Relaxed point defects in Y3BiO6 (R-3)

Each is one defect in a periodic cell, named by the atoms that it adds and removes. Nearby atoms may have rearranged, and its site needn't be the most stable one. Unless it was free, the lattice is the bulk crystal's, which may come from another functional.

Au in place of one Y atom (AuBi6O36Y17), loosely relaxed in r2SCAN:
60
Lattice="4.843 -8.3884 0 -4.843 -8.3884 0 0 0 -11.4793" pbc="T T T"
Bi 4.726 -8.264 -11.393
O 1.972 -11.429 -10.753
O -1.21 -13.252 -10.736
O -0.844 -9.292 -10.676
O 2.912 -8.571 -10.258
Y 0.879 -7.837 -10.106
Y 1.513 -3.658 -10.062
Y -2.38 -5.229 -10.042
O 0.633 -1.527 -9.941
Bi 0.06 -11.206 -9.494
O 0.921 -15.119 -9.358
O -0.541 -4.035 -9.407
O -1.079 -6.93 -9.242
Y 3.301 -10.413 -9.092
Au -1.011 -14.429 -9.044
Y -2.511 -8.683 -9.031
O 1.81 -5.802 -9.037
O 1.083 -9.517 -8.453
O -2.105 -10.916 -8.431
O 1.524 -12.445 -8.26
Bi -0.035 -5.568 -7.615
O -0.824 -14.977 -7.06
O 3.631 -10.105 -6.878
O -2.75 -8.61 -6.838
Y 0.985 -13.37 -6.35
Y -2.36 -10.877 -6.237
Y 1.47 -9.327 -6.248
O 0.645 -7.178 -6.158
O 1.049 -4.246 -6.061
O -1.641 -5.363 -6
Bi -4.823 -8.399 -5.799
O -1.007 -12.59 -5.544
O -0.621 -9.613 -5.391
O 1.717 -11.426 -5.303
Y 2.398 -5.925 -5.303
Y -1.463 -7.509 -5.225
Y -0.891 -3.341 -5.192
O 2.757 -8.188 -4.656
O -3.641 -6.699 -4.658
O 0.878 -1.858 -4.596
Bi -0.022 -11.239 -3.822
O 2.064 -5.79 -3.112
O -1.216 -7.298 -3.045
O -0.873 -3.605 -2.994
Y 2.444 -8.067 -2.446
Y -3.393 -6.525 -2.438
O 1.052 -9.853 -2.316
Y 0.914 -2.181 -2.347
O 0.645 -12.792 -2.236
O -1.703 -10.953 -2.191
Bi -0.029 -5.583 -1.921
O -0.676 -15.232 -1.694
O -3.152 -8.614 -1.53
Y -1.492 -13.149 -1.449
Y 2.363 -11.491 -1.418
O 3.836 -9.664 -1.418
Y -0.93 -8.973 -1.401
O 0.822 -7.445 -0.831
O -2.068 -5.42 -0.794
O 1.238 -3.922 -0.77

Au in place of one Y atom (AuBi6O36Y17, charge +2), loosely relaxed in r2SCAN:
60
Lattice="4.843 -8.3884 0 -4.843 -8.3884 0 0 0 -11.4793" pbc="T T T"
Bi -0.009 -16.748 -11.461
O -1.204 -12.849 -10.592
O 1.954 -11.456 -10.633
O -0.743 -9.375 -10.647
O 3.108 -8.412 -10.337
O -3.603 -7.2 -10.301
Y 0.974 -7.773 -10.091
Y -2.361 -5.312 -10.122
Y 1.434 -3.674 -10.069
O 0.62 -1.513 -10.119
Bi 0.027 -11.106 -9.466
O -0.635 -3.997 -9.265
O -1.013 -6.943 -9.221
O 1.809 -5.85 -9.173
Y 3.366 -10.302 -9.101
Y -2.431 -8.699 -9.079
Au -1.066 -13.943 -8.816
O 0.876 -13.352 -8.471
O -2.224 -10.904 -8.467
O 1.296 -9.407 -8.464
Bi -0.005 -5.585 -7.574
O -0.96 -14.839 -6.987
O 3.669 -10.07 -6.889
O -2.797 -8.552 -6.874
Y 0.905 -13.435 -6.222
Y -2.409 -10.844 -6.248
Y 1.473 -9.246 -6.233
O -1.695 -5.357 -6.091
O 0.613 -7.148 -6.023
O 1.028 -4.225 -5.977
Bi 4.833 -8.394 -5.79
O 1.667 -11.414 -5.463
O -1.051 -12.52 -5.399
O -0.653 -9.61 -5.41
Y -1.506 -7.514 -5.214
Y 2.385 -5.9 -5.2
Y -0.947 -3.325 -5.228
O 2.771 -8.208 -4.584
O -3.674 -6.663 -4.584
O 0.834 -1.774 -4.618
Bi 0.002 -11.183 -3.849
O -1.313 -7.375 -2.993
O 2.242 -5.814 -2.979
O -0.913 -3.529 -3.014
Y 2.463 -8.05 -2.377
Y -3.363 -6.478 -2.383
Y 0.901 -2.212 -2.4
O 0.636 -12.787 -2.192
O -1.715 -10.929 -2.238
O 1.08 -9.802 -2.185
Bi -0.001 -5.577 -1.983
O -0.61 -15.252 -1.356
Y -1.461 -13.068 -1.366
Y 2.357 -11.489 -1.372
O 3.874 -9.666 -1.393
Y -0.9 -8.974 -1.387
O -3.238 -8.626 -1.378
O 0.772 -7.381 -0.813
O -1.957 -5.345 -0.838
O 1.2 -3.97 -0.799

Au in place of one Y atom (AuBi6O36Y17, charge -2), loosely relaxed in r2SCAN:
60
Lattice="4.843 -8.3884 0 -4.843 -8.3884 0 0 0 -11.4793" pbc="T T T"
Bi 4.725 -8.321 -11.398
O -1.253 -12.322 -10.945
O 1.927 -11.568 -10.686
O -0.88 -9.248 -10.618
O 2.784 -8.874 -10.598
Y 0.922 -7.86 -10.096
Y 1.512 -3.648 -10.104
Y -2.405 -5.311 -9.962
O 0.588 -1.561 -9.911
Bi -0.018 -11.238 -9.48
O -3.845 -6.979 -9.516
O 1.831 -5.871 -9.419
Au -0.987 -14.754 -9.338
O -0.594 -4.062 -9.307
Y 3.28 -10.414 -9.097
O -1.05 -6.962 -9.097
Y -2.512 -8.711 -8.988
O -2.186 -10.959 -8.373
O 1.269 -9.38 -8.393
O 1.326 -12.699 -8.269
Bi 0.104 -5.603 -7.658
O 3.685 -10.056 -6.863
O -2.786 -8.587 -6.785
O -0.781 -14.877 -6.573
Y 0.942 -13.411 -6.273
Y -2.378 -10.861 -6.173
Y 1.528 -9.277 -6.235
O 0.689 -7.163 -6.067
O -1.591 -5.376 -6.132
O 1.084 -4.251 -6.027
Bi 0.003 -16.719 -5.667
O 1.745 -11.426 -5.39
O -0.6 -9.586 -5.446
O -1.008 -12.483 -5.319
Y -1.431 -7.487 -5.231
Y 2.411 -5.905 -5.197
Y -0.876 -3.354 -5.236
O -3.521 -6.673 -4.574
O 0.902 -1.959 -4.569
O 2.728 -8.217 -4.517
Bi 0.072 -11.134 -3.83
O -1.193 -7.368 -3.034
O 2.038 -5.787 -3.018
O -0.949 -3.64 -3.043
Y -3.369 -6.521 -2.379
Y 0.885 -2.203 -2.389
O 0.671 -12.765 -2.286
O -1.71 -10.933 -2.332
Y 2.429 -8.061 -2.327
O 1.056 -9.831 -2.096
Bi -0.047 -5.587 -1.922
O -0.665 -15.163 -1.62
O 3.852 -9.69 -1.553
Y -1.465 -13.023 -1.469
O -3.159 -8.636 -1.531
Y 2.365 -11.485 -1.354
Y -0.946 -8.993 -1.348
O 0.746 -7.403 -0.809
O 1.129 -3.9 -0.826
O -2.096 -5.462 -0.746

Au in place of one Y atom (AuBi6O36Y17, charge -1, atomic moments summing to 0.9 μB), loosely relaxed in r2SCAN:
60
Lattice="4.843 -8.3884 0 -4.843 -8.3884 0 0 0 -11.4793" pbc="T T T"
Bi 4.752 -8.29 -11.389
O -1.215 -12.793 -10.801
O 1.935 -11.476 -10.738
O -0.871 -9.31 -10.667
O 2.889 -8.657 -10.349
Y 0.881 -7.863 -10.095
Y 1.512 -3.666 -10.09
Y -2.396 -5.275 -10.027
O 0.618 -1.55 -9.957
Bi 0.011 -11.251 -9.485
O -3.868 -6.895 -9.466
O -0.571 -4.054 -9.399
Au -1.007 -14.594 -9.158
O -1.069 -6.957 -9.197
O 1.769 -5.868 -9.218
Y 3.281 -10.431 -9.095
Y -2.513 -8.709 -9.019
O -2.157 -10.948 -8.406
O 1.16 -9.471 -8.424
O 1.462 -12.579 -8.27
Bi 0.013 -5.577 -7.654
O 3.65 -10.097 -6.885
O -0.78 -14.904 -6.82
O -2.758 -8.59 -6.821
Y 0.969 -13.383 -6.311
Y 1.497 -9.302 -6.254
Y -2.371 -10.861 -6.213
O 0.676 -7.167 -6.145
O 1.07 -4.243 -6.066
O -1.629 -5.364 -6.028
Bi 0.014 -16.748 -5.758
O -1.008 -12.53 -5.444
O -0.607 -9.589 -5.423
O 1.732 -11.414 -5.331
Y 2.407 -5.91 -5.275
Y -1.443 -7.489 -5.236
Y -0.88 -3.349 -5.213
O 2.759 -8.187 -4.602
O -3.604 -6.704 -4.621
O 0.896 -1.909 -4.581
Bi 0.017 -11.179 -3.834
O 2.043 -5.787 -3.085
O -1.209 -7.318 -3.049
O -0.9 -3.622 -3.014
Y 2.446 -8.055 -2.398
Y -3.387 -6.518 -2.414
Y 0.9 -2.185 -2.368
O 0.659 -12.775 -2.278
O -1.706 -10.932 -2.241
O 1.061 -9.83 -2.23
Bi -0.029 -5.581 -1.927
O -0.676 -15.182 -1.652
Y -1.479 -13.074 -1.473
O 3.837 -9.676 -1.466
O -3.154 -8.615 -1.538
Y 2.36 -11.49 -1.402
Y -0.933 -8.97 -1.39
O 0.795 -7.43 -0.819
O -2.087 -5.434 -0.785
O 1.192 -3.909 -0.811

Au in place of one Y atom (AuBi6O36Y17, charge +1, atomic moments summing to 0.9 μB), loosely relaxed in r2SCAN:
60
Lattice="4.843 -8.3884 0 -4.843 -8.3884 0 0 0 -11.4793" pbc="T T T"
Bi -0.022 -16.71 -11.42
O -0.774 -9.358 -10.664
O -1.221 -12.884 -10.611
O 1.991 -11.467 -10.648
O 3.017 -8.477 -10.273
O -3.536 -7.168 -10.2
Y 0.96 -7.802 -10.094
Y -2.353 -5.323 -10.113
Y 1.441 -3.656 -10.057
O 0.634 -1.551 -9.988
Bi 0.032 -11.115 -9.505
O -0.626 -4.019 -9.26
O -0.983 -6.948 -9.164
O 1.816 -5.867 -9.179
Y 3.369 -10.311 -9.094
Y -2.43 -8.702 -9.067
Au -1.061 -13.948 -8.824
O 0.865 -13.288 -8.464
O -2.148 -10.931 -8.43
O 1.232 -9.461 -8.42
Bi 0.017 -5.587 -7.601
O -0.951 -14.834 -6.989
O 3.657 -10.066 -6.876
O -2.79 -8.569 -6.857
Y 0.904 -13.43 -6.224
Y -2.396 -10.849 -6.225
Y 1.467 -9.26 -6.215
O -1.692 -5.355 -6.119
O 0.619 -7.155 -6.032
O 1.036 -4.214 -5.97
Bi 4.83 -8.393 -5.799
O 1.677 -11.424 -5.46
O -1.045 -12.528 -5.394
O -0.656 -9.599 -5.39
Y -1.496 -7.497 -5.223
Y 2.375 -5.89 -5.206
Y -0.936 -3.333 -5.231
O 2.774 -8.189 -4.589
O -3.664 -6.657 -4.596
O 0.819 -1.769 -4.623
Bi 0.01 -11.186 -3.817
O -1.267 -7.321 -3.023
O 2.177 -5.787 -3.006
O -0.906 -3.591 -3.038
Y 2.463 -8.055 -2.375
Y -3.372 -6.479 -2.383
Y 0.89 -2.193 -2.4
O -1.709 -10.931 -2.26
O 0.638 -12.768 -2.196
O 1.055 -9.805 -2.201
Bi -0.005 -5.569 -1.972
O -0.637 -15.198 -1.474
O 3.834 -9.692 -1.493
O -3.195 -8.621 -1.486
Y -1.474 -13.075 -1.383
Y 2.373 -11.474 -1.381
Y -0.921 -8.95 -1.4
O 0.782 -7.397 -0.807
O -1.985 -5.349 -0.828
O 1.206 -3.922 -0.78
